Relaxed structures: Cmce BaSiN2(010) on Pm-3m RbHgF3(110)

2 cells of BaSiN2(010) on 3 of RbHgF3(110), with [001] along [1-11]; the film is strained by +3.6% and −0.9% in the plane and −1.2% along its normal. The learned potential PET-MAD placed the film on the substrate, for up to three pairs of terminations. DFT then relaxed up to 6 Å on each side of the interface, with the rest of the substrate held and the rest of the film rigid, and the same atoms of each slab alone.

The interface (32 Ba, 63 F, 21 Hg, 64 N, 21 Rb and 32 Si atoms), relaxed in r2SCAN+rVV10:
233
Lattice="4.5295 6.4057 0 -9.059 6.4057 0 0 0 57.6" pbc="T T F"
F -2.267 4.696 6.634
F 2.263 4.696 6.634
F -2.267 11.101 6.634
Hg -2.264 2.96 7.77
Hg -6.794 9.366 7.77
Hg -2.264 9.366 7.77
Rb -4.527 5.846 7.898
Rb 0.003 5.846 7.898
Rb -4.527 12.252 7.898
F 0.003 2.865 8.277
F -4.527 9.271 8.277
F 0.003 9.271 8.277
F -6.791 7.426 8.663
F -2.261 7.426 8.663
F 2.268 7.426 8.663
F -2.278 4.531 9.635
F 2.252 4.531 9.635
F -2.278 10.936 9.635
Hg -6.794 6.437 10.818
Hg -2.264 6.437 10.818
Hg 2.265 6.437 10.818
F 0.001 0.178 10.942
F -4.529 6.584 10.942
F 0.001 6.584 10.942
Rb -4.537 3.275 11.066
Rb -0.008 3.275 11.066
Rb -4.537 9.68 11.066
F -2.265 1.601 12.463
F -6.794 4.804 12.463
F -2.265 4.804 12.463
F 2.265 4.804 12.463
F -6.794 8.007 12.463
F -2.265 8.007 12.463
Rb 0 0 14.064
F -4.529 3.203 14.064
Hg -2.265 3.203 14.064
F 0 3.203 14.064
Hg 2.265 3.203 14.064
Rb -4.53 6.406 14.064
Rb 0 6.406 14.064
F -4.529 9.608 14.064
Hg -2.265 9.608 14.064
F -2.265 1.601 15.666
F -6.794 4.804 15.666
F -2.265 4.804 15.666
F 2.265 4.804 15.666
F -6.794 8.007 15.666
F -2.265 8.007 15.666
F 0 0 17.267
Rb -4.529 3.203 17.267
Rb 0 3.203 17.267
Hg -6.794 6.406 17.267
F -4.53 6.406 17.267
Hg -2.265 6.406 17.267
F 0 6.406 17.267
Hg 2.265 6.406 17.267
Rb -4.529 9.608 17.267
F -2.265 1.601 18.869
F -6.794 4.804 18.869
F -2.265 4.804 18.869
F 2.265 4.804 18.869
F -6.794 8.007 18.869
F -2.265 8.007 18.869
Rb 0 0 20.47
F -4.529 3.203 20.47
Hg -2.265 3.203 20.47
F 0 3.203 20.47
Hg 2.265 3.203 20.47
Rb -4.53 6.406 20.47
Rb 0 6.406 20.47
F -4.529 9.608 20.47
Hg -2.265 9.608 20.47
F -2.265 1.601 22.071
F -6.794 4.804 22.071
F -2.265 4.804 22.071
F 2.265 4.804 22.071
F -6.794 8.007 22.071
F -2.265 8.007 22.071
Rb 0.136 3.144 23.38
Rb -0.108 9.492 23.396
F -0.058 0.246 23.528
Rb -4.449 9.675 23.48
F -0.03 6.567 23.56
Hg -2.301 6.294 23.73
Hg -6.808 6.433 23.715
Hg 2.216 6.417 23.688
F -4.556 5.952 23.979
F 2.488 4.571 25.05
F -2.747 11.185 25.111
F -1.378 4.507 25.243
F -2.47 7.833 25.285
F 2.001 7.971 25.385
F -6.858 8.084 25.41
Rb 4.363 6.304 26.423
Rb -0.244 6.646 26.665
Rb -4.648 6.802 26.76
Hg -2.028 3.236 26.884
Hg 2.025 3.408 26.918
Hg -1.415 9.941 26.958
F 0.089 2.397 27.695
F -2.656 5.203 27.892
F 1.899 5.419 27.889
F 1.384 8.539 28.39
F -5.735 8.736 28.371
F -7.652 5.585 28.452
Ba -7.732 7.696 29.975
Ba -3.153 10.015 30.095
Ba -3.417 4.272 30.183
Ba 1.674 6.63 30.201
N -1.237 2.6 31.121
N -5.798 5.815 31.139
N -0.603 8.429 31.103
N -5.107 11.617 31.162
N -0.905 5.513 31.345
N 1.359 3.917 31.415
N -3.192 7.087 31.364
N -5.428 8.723 31.495
Si -0.309 3.96 31.729
Si -1.527 7.064 31.701
Si -4.839 7.148 31.764
Si -6.05 10.278 31.797
Si -1.565 2.19 32.799
Si -6.102 5.376 32.814
Si -0.285 8.834 32.786
Si -4.79 12.066 32.826
N -3.192 2.308 33.309
N -0.92 0.724 33.394
N -5.458 3.897 33.376
N -7.71 5.514 33.378
N -1.231 7.467 33.436
N -0.624 3.559 33.456
N -5.126 6.72 33.481
N -5.758 10.713 33.504
Ba -2.856 5.169 34.023
Ba 1.011 5.86 34.029
Ba -7.393 8.362 34.013
Ba -3.512 9.059 34.019
Ba -1.212 2.689 36.041
Ba -5.741 5.892 36.041
Ba -0.632 8.34 36.037
Ba -5.161 11.543 36.037
N -3.519 4.242 36.696
N 1.679 6.788 36.696
N -8.049 7.445 36.696
N -2.851 9.991 36.696
N 1.348 3.914 36.813
N -0.92 5.51 36.812
N -3.181 7.117 36.813
N -5.449 8.713 36.812
Si 0.713 5.422 37.326
Si -2.552 5.607 37.326
Si -3.816 8.624 37.326
Si -7.081 8.809 37.326
Si -3.814 3.819 38.396
Si -8.344 7.022 38.396
Si 1.977 7.208 38.396
Si -2.552 10.411 38.396
N -0.919 0.704 38.906
N -3.178 2.313 38.913
N -5.449 3.906 38.906
N -7.707 5.516 38.913
N -2.85 5.186 39.025
N 1.008 5.846 39.026
N -7.38 8.389 39.025
N -3.521 9.049 39.026
Ba -0.628 3.535 39.684
Ba -5.157 6.738 39.684
Ba -1.209 7.492 39.683
Ba -5.739 10.695 39.683
Ba -3.476 4.29 41.66
Ba 1.633 6.739 41.657
Ba -8.006 7.493 41.66
Ba -2.896 9.942 41.657
N -1.254 2.641 42.315
N -5.784 5.843 42.315
N -0.586 8.389 42.316
N -5.116 11.592 42.316
N 1.345 3.908 42.432
N -0.917 5.516 42.433
N -3.184 7.111 42.432
N -5.446 8.718 42.433
Si -0.287 4.005 42.945
Si -1.552 7.023 42.946
Si -4.817 7.208 42.945
Si -6.081 10.226 42.946
Si -1.55 2.218 44.016
Si -6.079 5.421 44.016
Si -0.287 8.81 44.015
Si -4.817 12.012 44.015
N -0.913 0.711 44.532
N -3.184 2.305 44.525
N -5.442 3.914 44.532
N -7.714 5.508 44.525
N -0.585 3.584 44.645
N -5.115 6.787 44.645
N -1.257 7.447 44.646
N -5.786 10.65 44.646
Ba -2.893 5.136 45.304
Ba 1.056 5.891 45.303
Ba -7.422 8.339 45.304
Ba -3.474 9.094 45.303
Ba -1.227 2.678 47.278
Ba -5.757 5.88 47.278
Ba -0.6 8.365 47.271
Ba -5.129 11.568 47.271
N -3.497 4.262 47.934
N 1.68 6.779 47.932
N -8.027 7.465 47.934
N -2.849 9.982 47.932
N 1.354 3.919 48.028
N -0.91 5.52 48.028
N -3.176 7.122 48.028
N -5.439 8.723 48.028
Si 0.714 5.415 48.554
Si -2.533 5.628 48.556
Si -3.816 8.618 48.554
Si -7.062 8.83 48.556
Si -3.784 3.856 49.647
Si -8.314 7.059 49.647
Si 1.965 7.184 49.646
Si -2.564 10.387 49.646
N -0.91 0.712 50.093
N -3.172 2.317 50.093
N -5.439 3.914 50.093
N -7.702 5.52 50.093
N -2.817 5.221 50.258
N 0.998 5.819 50.259
N -7.346 8.424 50.258
N -3.531 9.022 50.259
Ba -0.717 3.394 50.9
Ba -5.246 6.597 50.9
Ba -1.102 7.651 50.903
Ba -5.631 10.854 50.903

The strained slab of Cmce BaSiN2(010) alone (32 Ba, 64 N and 32 Si atoms), relaxed in r2SCAN+rVV10:
128
Lattice="4.5295 6.4057 0 -9.059 6.4057 0 0 0 33.6" pbc="T T F"
Ba -3.398 4.418 6.649
Ba 1.547 6.608 6.65
Ba -7.927 7.621 6.648
Ba -2.983 9.811 6.649
N -1.276 2.611 7.208
N -5.807 5.815 7.209
N -0.574 8.413 7.208
N -5.103 11.616 7.209
N 1.339 3.912 7.387
N -0.927 5.512 7.389
N -3.191 7.114 7.387
N -5.456 8.715 7.39
Si -0.312 3.978 7.824
Si -1.54 7.047 7.824
Si -4.842 7.18 7.825
Si -6.069 10.251 7.824
Si -1.563 2.208 8.915
Si -6.093 5.411 8.916
Si -0.288 8.817 8.915
Si -4.817 12.02 8.916
N -0.925 0.708 9.435
N -3.19 2.309 9.43
N -5.455 3.911 9.435
N -7.72 5.512 9.432
N -0.601 3.568 9.54
N -5.13 6.77 9.541
N -1.25 7.456 9.54
N -5.78 10.66 9.54
Ba -2.877 5.149 10.219
Ba 1.025 5.872 10.218
Ba -7.407 8.352 10.219
Ba -3.505 9.075 10.218
Ba -1.218 2.683 12.172
Ba -5.748 5.886 12.172
Ba -0.638 8.334 12.169
Ba -5.168 11.537 12.169
N -3.526 4.236 12.828
N 1.672 6.781 12.828
N -8.055 7.438 12.828
N -2.858 9.984 12.828
N 1.342 3.908 12.945
N -0.926 5.503 12.944
N -3.188 7.111 12.945
N -5.456 8.706 12.944
Si 0.706 5.415 13.458
Si -2.559 5.6 13.457
Si -3.823 8.618 13.458
Si -7.088 8.803 13.457
Si -3.821 3.813 14.528
Si -8.351 7.016 14.528
Si 1.971 7.202 14.528
Si -2.559 10.405 14.528
N -0.926 0.697 15.037
N -3.184 2.306 15.044
N -5.456 3.9 15.037
N -7.714 5.509 15.044
N -2.857 5.179 15.157
N 1.001 5.839 15.158
N -7.386 8.382 15.157
N -3.528 9.042 15.158
Ba -0.635 3.529 15.816
Ba -5.164 6.731 15.816
Ba -1.216 7.486 15.815
Ba -5.745 10.689 15.815
Ba -3.483 4.284 17.792
Ba 1.626 6.732 17.789
Ba -8.012 7.487 17.792
Ba -2.903 9.935 17.789
N -1.261 2.634 18.447
N -5.791 5.837 18.447
N -0.593 8.383 18.447
N -5.122 11.586 18.447
N 1.339 3.902 18.564
N -0.923 5.509 18.565
N -3.191 7.105 18.564
N -5.453 8.712 18.565
Si -0.294 3.999 19.077
Si -1.558 7.017 19.077
Si -4.824 7.202 19.077
Si -6.088 10.22 19.077
Si -1.556 2.211 20.148
Si -6.086 5.414 20.148
Si -0.294 8.803 20.147
Si -4.824 12.006 20.147
N -0.92 0.705 20.664
N -3.191 2.299 20.657
N -5.449 3.908 20.664
N -7.72 5.501 20.657
N -0.592 3.578 20.777
N -5.121 6.781 20.777
N -1.263 7.441 20.777
N -5.793 10.644 20.777
Ba -2.9 5.13 21.436
Ba 1.049 5.885 21.434
Ba -7.429 8.333 21.436
Ba -3.481 9.088 21.434
Ba -1.234 2.671 23.41
Ba -5.764 5.874 23.41
Ba -0.606 8.359 23.403
Ba -5.136 11.562 23.403
N -3.504 4.256 24.066
N 1.673 6.773 24.064
N -8.034 7.459 24.066
N -2.856 9.976 24.064
N 1.347 3.913 24.16
N -0.917 5.513 24.16
N -3.183 7.116 24.16
N -5.446 8.716 24.16
Si 0.707 5.409 24.686
Si -2.54 5.621 24.687
Si -3.823 8.612 24.686
Si -7.069 8.824 24.687
Si -3.791 3.85 25.779
Si -8.321 7.053 25.779
Si 1.959 7.178 25.778
Si -2.571 10.38 25.778
N -0.917 0.705 26.224
N -3.179 2.311 26.224
N -5.446 3.908 26.224
N -7.709 5.514 26.224
N -2.823 5.215 26.39
N 0.992 5.812 26.391
N -7.353 8.418 26.39
N -3.538 9.015 26.391
Ba -0.723 3.388 27.032
Ba -5.253 6.591 27.032
Ba -1.109 7.645 27.035
Ba -5.638 10.848 27.035
